Relaxed surfaces of Sc5O (C2/c)

Miller indices refer to the conventional cell with roughly a = 8.6 Å, b = 7.7 Å, c = 8.5 Å, beta = 119.2°. A slab's termination, or an adsorbate's site, needn't be the most stable one. Unless it was free, the lattice is the bulk crystal's, which may come from another functional.

A (011) slab (8 O and 40 Sc atoms, net moment 9.5 μB), relaxed in r2SCAN with the first 20 atoms held:
48
Lattice="8.5926 0 0 4.1168 10.6742 0 0 0 25.5651" pbc="T T F"
Sc 5.695 9.068 11.035
Sc 7.384 1.402 11.122
Sc 4.489 0.19 11.287
Sc 3.637 3.315 11.435
Sc 8.893 4.143 11.464
Sc 8.041 7.267 11.612
Sc 5.146 6.056 11.777
Sc 10.951 9.064 11.864
Sc 1.686 1.187 12.325
O 8.413 2.34 12.783
O 6.175 7.677 12.783
Sc 6.548 3.493 13.24
Sc 9.992 6.29 13.701
Sc 7.204 9.298 13.788
Sc 4.31 8.086 13.953
Sc 7.933 0.536 14.101
Sc 4.597 1.365 14.131
Sc 3.744 4.489 14.278
Sc 9.442 3.278 14.443
Sc 6.655 6.285 14.53
O 1.837 2.707 7.928
Sc 6.881 8.958 8.249
Sc 5.651 1.095 8.517
Sc 8.516 2.806 8.453
Sc 2.942 4.208 8.522
Sc 4.652 6.941 8.84
Sc 8.068 6.068 8.854
Sc 12.401 10.103 8.924
Sc 9.734 8.688 9.08
Sc 2.39 1.25 9.256
Sc 6.003 3.953 9.788
O 4.146 5.15 10.093
O 10.471 10.456 10.129
Sc 10.902 6.275 10.709
Sc 10.039 9.082 14.812
O 10.453 4.864 15.455
O 8.198 10.22 15.466
Sc 2.181 0.655 15.859
Sc 5.766 3.456 16.191
Sc 2.563 6.608 16.579
Sc 8.541 5.107 16.669
Sc 7.831 8.301 16.656
Sc 3.946 9.339 16.901
Sc 8.162 1.852 16.988
Sc 2.653 3.503 17.039
Sc 5.243 0.384 17.084
Sc 5.446 6.291 17.515
O 3.954 7.52 17.721

A (10-1) slab (6 O and 30 Sc atoms, net moment 7.7 μB), relaxed in r2SCAN:
36
Lattice="7.7012 0 0 0 8.6406 0 0 0 25.925" pbc="T T F"
O 7.448 2.4 7.795
Sc 5.53 2.753 7.879
Sc 6.133 6.545 8.08
Sc 3.069 8.359 8.433
Sc 0.913 3.898 8.463
Sc 0.172 0.971 9.177
Sc 3.554 5.404 9.305
Sc 3.567 2.406 10.11
Sc 0.544 6.707 10.129
Sc 5.404 8.44 10.449
Sc 6.164 4.425 10.595
O 7.628 0.021 11.142
O 3.948 4.359 11.161
Sc 2.147 0.113 11.57
Sc 1.696 4.254 11.6
Sc 7.148 1.912 12.141
Sc 4.29 6.249 12.237
Sc 4.381 3.273 12.962
Sc 7.203 7.593 12.962
Sc 4.29 0.297 13.688
Sc 7.148 4.634 13.784
Sc 1.696 2.291 14.325
Sc 2.147 6.432 14.354
O 3.948 2.187 14.764
O 7.628 6.525 14.783
Sc 6.164 2.121 15.33
Sc 5.404 6.747 15.476
Sc 3.567 4.14 15.815
Sc 0.544 8.479 15.796
Sc 3.554 1.141 16.62
Sc 0.172 5.574 16.748
Sc 0.913 2.648 17.462
Sc 3.069 6.828 17.492
Sc 6.133 0.001 17.845
Sc 5.53 3.793 18.046
O 7.448 4.145 18.13

A (13-1) slab (10 O and 50 Sc atoms, net moment 14.9 μB), relaxed in r2SCAN with the first 23 atoms held:
60
Lattice="8.6406 0 0 -1.9644 11.6781 0 0 0 26.7176" pbc="T T F"
O 6.546 0.93 11.477
Sc 2.35 9.132 11.997
Sc -0.163 1.715 12.297
Sc 5.498 2.509 12.53
Sc 6.382 5.524 12.536
Sc 6.67 8.942 12.542
O 4.451 4.4 12.689
Sc 2.519 3.275 12.842
Sc 3.403 6.29 12.848
Sc 0.267 11.535 12.836
Sc 0.425 7.084 13.081
Sc 4.587 11.345 13.381
O 2.356 7.869 13.901
Sc 0.125 4.393 14.421
Sc 4.287 8.654 14.721
Sc 4.157 0.785 14.96
Sc 4.445 4.203 14.965
Sc 1.308 9.448 14.953
O 0.261 11.339 15.113
Sc 1.178 1.551 15.272
Sc 6.682 6.796 15.26
Sc -1.67 10.214 15.265
Sc 6.84 2.345 15.505
Sc 2.745 0.055 7.622
Sc 4.265 2.796 7.7
Sc 3.963 11.612 7.679
Sc 4.377 6.275 7.827
Sc 0.071 1.463 7.902
O 2.156 2.16 7.872
Sc 6.546 9.396 7.981
Sc 1.57 4.232 8.137
Sc 7.146 4.74 8.133
Sc 2.417 9.109 8.529
O 0.223 5.6 9.152
Sc 6.577 2.322 9.756
Sc -0.946 7.221 9.933
Sc 2.03 6.576 10.023
Sc 2.17 1.883 10.115
O 6.661 9.173 10.137
Sc -0.011 10.172 10.179
Sc 4.731 8.04 10.32
Sc 5.673 11.13 10.327
Sc 4.39 4.523 10.363
Sc 4.64 0.149 10.541
Sc 0.159 4.39 10.983
Sc 2.285 6.553 15.798
O 0.085 3.127 16.304
Sc 2.138 3.722 16.925
Sc 4.463 11.293 16.863
Sc 0.343 11.271 17.334
Sc 7.778 4.775 17.395
Sc -0.018 7.783 17.356
O 6.708 6.649 17.473
Sc 4.721 5.698 17.594
Sc 4.826 2.343 17.73
Sc 5.797 8.586 17.815
Sc 2.724 8.859 17.909
Sc -0.074 1.894 18.06
O 4.376 9.88 18.279
Sc 1.794 5.772 19.009

A (110) slab (4 O and 20 Sc atoms, net moment 3.4 μB), relaxed in r2SCAN with the first 8 atoms held:
24
Lattice="5.7693 0 0 -2.7037 7.8853 0 0 0 24.1148" pbc="T T F"
Sc 0.704 6.644 10.57
Sc 2.739 1.76 10.718
Sc 3.557 4.922 11.112
Sc -0.142 2.434 11.289
Sc -1.384 7.341 12.825
Sc 0.687 4.854 13.003
Sc 4.209 0.13 13.396
Sc 3.54 3.131 13.544
Sc 1.737 1.063 7.584
Sc 1.571 6.969 7.626
Sc -1.365 5.498 8.155
Sc 4.708 2.188 8.31
Sc 1.466 4.037 8.93
O 2.53 5.909 9.333
O 0.893 1.967 9.404
Sc -2.348 7.776 9.912
Sc 0.822 2 14.202
O -2.418 7.809 14.71
O 1.713 3.867 14.782
Sc 2.777 5.739 15.185
Sc -0.465 7.588 15.805
Sc -0.16 4.277 15.96
Sc 5.21 0.827 16.53
Sc 2.673 2.806 16.489

A (11-2) slab (6 O and 30 Sc atoms, net moment 5.9 μB), relaxed in r2SCAN with the first 12 atoms held:
36
Lattice="5.7693 0 0 1.8071 11.4326 0 0 0 25.1546" pbc="T T F"
Sc 3.557 8.367 11.158
Sc 1.354 6.118 11.284
Sc 1.082 0.939 11.739
Sc 6.456 10.123 11.865
Sc 4.838 4.511 12.734
Sc 4.036 1.387 13.061
Sc 1.949 3.744 13.173
O 0 0 13.365
O 0.904 5.716 13.365
Sc 5.628 7.688 13.557
Sc 3.54 10.046 13.669
Sc 2.739 6.922 13.997
Sc 4.426 3.64 7.595
Sc 1.82 1.92 7.653
Sc 3.563 7.869 8.05
Sc 1.539 5.462 8.19
Sc 5.334 0.342 9.013
Sc 6.459 8.406 9.332
Sc 4.266 10.812 9.549
O 2.444 6.998 9.637
O 1.471 1.376 9.689
Sc 4.203 5.611 9.927
Sc 6.259 3.346 10.03
Sc 3.35 2.529 10.306
Sc 1.022 1.356 14.914
Sc 6.479 10.441 14.902
Sc 6.349 5.253 15.45
Sc 3.86 3.117 15.614
Sc 4.126 9.009 16.422
Sc 6.999 8.056 16.801
O 5.092 4.336 16.887
Sc 3.655 5.854 16.884
O 5.993 10.007 16.969
Sc 3.142 0.478 17.096
Sc 0.766 3.023 17.516
Sc 2.06 11.134 17.504

A (11-1) slab (8 O and 40 Sc atoms, net moment 8.2 μB), relaxed in r2SCAN with the first 18 atoms held:
48
Lattice="8.3359 0 0 -3.3725 11.0348 0 0 0 25.5341" pbc="T T F"
Sc 6.501 0.571 11.111
Sc 4.815 6.088 11.111
Sc 3.827 2.144 11.647
Sc 2.141 7.661 11.647
Sc 2.139 4.649 11.68
Sc 0.453 10.166 11.68
Sc -0.917 4.581 12.046
Sc -2.603 10.099 12.046
O 5.104 0.615 12.767
O 3.417 6.132 12.767
Sc 1.102 2.166 13.489
Sc -0.584 7.684 13.489
Sc 6.382 2.099 13.854
Sc 4.693 4.604 13.887
Sc 4.696 7.616 13.854
Sc 3.007 10.121 13.887
Sc 3.706 0.659 14.423
Sc 2.02 6.176 14.423
O 0.159 10.219 7.95
Sc 7.746 1.08 8.256
Sc 6.031 6.507 8.259
Sc 0.901 8.491 8.533
Sc 4.631 0.644 8.725
Sc 2.796 3.148 8.759
Sc 2.937 6.177 8.819
Sc -1.529 10.436 9.021
Sc 0.171 4.938 9.092
Sc 5.825 3.478 9.59
Sc 4.07 8.998 9.556
O 6.655 5.491 10.113
O 4.965 11.017 10.098
Sc 0.771 2.034 10.595
Sc -0.943 7.54 10.625
Sc -0.586 4.714 14.939
Sc -2.244 10.242 14.91
O 1.866 1.256 15.421
O 0.184 6.765 15.436
Sc 2.696 3.269 15.944
Sc 1.078 8.784 15.978
Sc 0.014 1.809 16.442
Sc -1.658 7.346 16.513
Sc 5.584 0.57 16.716
Sc 5.725 3.599 16.775
Sc 3.89 6.104 16.81
Sc 4.248 9.291 17.001
Sc 2.49 0.24 17.275
Sc 0.775 5.667 17.278
O 4.989 7.564 17.584

A (13-2) slab (10 O and 50 Sc atoms, net moment 12.6 μB), relaxed in r2SCAN with the first 20 atoms held:
60
Lattice="8.3359 0 0 -1.5013 13.3677 0 0 0 25.064" pbc="T T F"
Sc 6.382 3.415 10.745
Sc -0.618 6.268 10.811
Sc 4.012 10.884 10.896
Sc 6.686 9.228 11.03
Sc 3.706 2.321 11.839
Sc 6.38 0.664 11.973
Sc 2.674 5.28 12.059
Sc 4.01 8.133 12.125
O 1.871 3.243 12.532
Sc 0.954 8.217 12.487
O 5.289 9.927 12.532
Sc 1.287 11.637 12.577
Sc 6.567 11.721 12.939
Sc 1.069 1.206 13.005
Sc 5.699 5.822 13.091
Sc 0.036 4.166 13.225
Sc 3.891 10.626 14.034
Sc 6.565 8.97 14.168
Sc 4.36 0.218 14.253
Sc 5.696 3.071 14.319
Sc 0.492 12.992 7.606
Sc 0.534 2.213 7.682
Sc 3.099 11.109 7.968
O 8.296 0.075 8.137
Sc 7.085 4.797 8.134
Sc 2.01 5.289 8.079
Sc -0.401 8.285 8.227
O 3.453 6.793 8.485
Sc 4.786 8.448 8.545
Sc 6.223 11.309 8.522
Sc 3.778 2.627 8.717
Sc 6.369 0.777 8.776
Sc 2.103 7.719 9.741
Sc 0.789 10.538 9.841
Sc 4.644 5.749 9.889
Sc 2.207 13.257 10.114
Sc 0.672 0.02 10.299
O 5.074 1.634 10.294
Sc 1.103 3.288 10.384
O 0.157 8.344 10.358
Sc 2.639 3.199 14.68
O 2.084 11.51 14.706
O 7.005 4.852 14.77
Sc 3.07 6.467 14.765
Sc 0.034 6.597 14.95
Sc 7.434 0.738 15.175
Sc 1.452 9.316 15.223
Sc 0.138 12.136 15.323
Sc -0.036 3.86 16.347
Sc 5.709 5.709 16.288
Sc 4.354 8.545 16.542
Sc 5.791 11.406 16.519
O -1.212 13.062 16.579
Sc 2.643 11.57 16.837
Sc 4.994 1.689 16.93
O 3.783 6.411 16.927
Sc 1.733 1.197 16.985
Sc -0.858 8.746 17.096
Sc 3.209 4.274 17.382
Sc 1.75 6.862 17.458
